Relaxed surfaces of NaFeO2 (R32)

Miller indices refer to the conventional cell with roughly a = 8.7 Å, c = 9.0 Å. A slab's termination, or an adsorbate's site, needn't be the most stable one. Unless it was free, the lattice is the bulk crystal's, which may come from another functional.

A (10-11) slab (6 Fe, 6 Na and 12 O atoms), relaxed in r2SCAN with the first 12 atoms held:
24
Lattice="5.8072 0 0 -0.4467 5.79 0 0 0 24.9633" pbc="T T F"
O 0.469 1.793 10.073
O 3.375 1.78 10.07
Fe 1.899 0.627 10.215
Na 1.849 3.528 10.38
Na 4.906 2.236 11.781
O 1.505 5.385 11.781
Na 3.383 5.185 13.182
Fe 0.472 5.358 13.347
O 5.453 0.904 13.489
O 5.243 3.797 13.492
Fe 5.304 2.335 14.667
O 1.797 5.582 14.667
Na 2.897 4.667 7.262
O 4.875 0.479 7.651
O 4.665 3.42 7.942
Fe -0.259 4.964 8.156
O 1.444 5.107 8.833
Fe 4.799 1.849 8.87
O 3.749 2.346 15.669
Fe 2.394 1.117 15.958
O 0.836 2.133 15.975
Na 2.247 4.01 16.253
O 2.982 0.208 17.328
Na 4.994 1.224 17.349

A (12-32) slab (30 Fe, 30 Na and 60 O atoms), relaxed in r2SCAN with the first 40 atoms held:
120
Lattice="12.5719 0 0 -3.5256 12.906 0 0 0 26.0181" pbc="T T F"
Fe 0.667 0.815 10.945
Fe 5.19 7.268 10.945
O 2.001 2.133 10.976
O 6.524 8.586 10.976
Fe 10.346 5.897 11.144
Fe 2.297 12.35 11.144
O 9.408 4.297 11.431
O 1.359 10.75 11.431
O 4.554 2.805 12.195
O 9.077 9.258 12.195
Na 5.593 4.749 12.337
Na 0.43 6.295 12.277
Na -2.456 11.202 12.337
Na 4.953 12.748 12.277
O 9.729 1.662 12.616
O 1.68 8.115 12.616
O 0.053 0.38 12.666
O 6.344 0.367 12.672
O -1.705 6.82 12.672
O 4.576 6.833 12.666
Na 2.544 3.436 12.857
Na 7.067 9.889 12.857
Fe 8.997 3.322 12.984
Fe 0.949 9.775 12.984
Fe 5.826 2.015 13.337
Fe -2.222 8.468 13.337
O 7.161 3.333 13.368
O -0.888 9.786 13.368
Fe 10.983 0.644 13.536
Fe 2.934 7.097 13.536
O 1.996 5.497 13.823
O 6.519 11.95 13.823
O 9.714 4.005 14.587
O 1.665 10.458 14.587
Na 1.067 1.042 14.669
Na 10.753 5.949 14.73
Na 5.59 7.495 14.669
Na 2.704 12.402 14.73
O 2.317 2.862 15.008
O 6.84 9.315 15.008
Na 8.137 2.409 7.126
Na 0.088 8.862 7.126
O 7.21 0.301 7.636
Na 2.78 3.909 7.575
O -0.838 6.754 7.636
Na 7.304 10.362 7.575
O 4.215 5.692 7.654
O 8.739 12.145 7.655
O 6.825 3.779 8.208
O -1.224 10.232 8.208
O 9.527 1.256 8.415
O 1.479 7.709 8.415
Na 5.739 1.658 8.539
Na 10.262 8.111 8.539
Fe 11.148 0.202 8.701
Fe 5.314 4.607 8.745
Fe 3.099 6.655 8.701
Fe -2.734 11.06 8.745
Fe 0.336 6.346 8.786
Fe 4.859 12.799 8.786
O 1.761 5.249 9.037
O 6.284 11.701 9.037
O 4.159 3.16 9.124
O 8.682 9.613 9.124
O 11.937 1.531 9.79
Na 7.905 5.078 9.771
O 3.888 7.984 9.79
Na -0.144 11.531 9.771
Na 0.513 3.578 9.97
Na 5.036 10.031 9.97
O 4.639 0.49 10.191
O -0.584 5.692 10.217
O 5.751 5.653 10.244
O 9.162 6.942 10.191
O -2.297 12.106 10.244
O 3.939 12.145 10.217
Na 9.989 2.378 10.411
Na 1.94 8.831 10.411
Fe 3.815 2.105 10.602
Fe 8.338 8.558 10.602
O 11.453 1.494 15.134
O 5.21 1.589 15.058
O 3.404 7.947 15.134
O 9.734 8.042 15.058
Na 7.685 4.549 15.243
Na -0.363 11.002 15.243
Fe 1.587 4.527 15.351
Fe 6.111 10.98 15.351
O -0.231 4.529 15.602
O 4.292 10.982 15.602
Fe 11.041 3.214 15.666
Fe 2.992 9.667 15.666
Fe 3.559 1.794 15.912
Fe 8.083 8.247 15.912
O 2.642 0.187 16.109
O 7.165 6.641 16.109
O 2.188 5.111 17.07
O 6.711 11.564 17.07
Na 6.2 2.073 17.183
Na -1.848 8.526 17.182
Na 10.963 0.793 17.359
Fe 6.443 5.588 17.438
Na 2.914 7.246 17.359
Fe -1.606 12.041 17.438
O 4.061 2.667 17.481
O 10.536 3.141 17.456
O 7.455 4.046 17.504
O 8.585 9.12 17.481
O 2.488 9.594 17.456
O -0.593 10.499 17.503
Fe 3.763 4.41 17.695
Na 0.026 5.433 17.736
Fe 8.286 10.863 17.695
Na 4.549 11.885 17.736
O 8.222 1.206 17.87
Fe 8.797 2.874 17.889
O 0.174 7.659 17.87
Fe 0.749 9.328 17.889
O 4.799 5.802 18.166
O -3.25 12.255 18.165
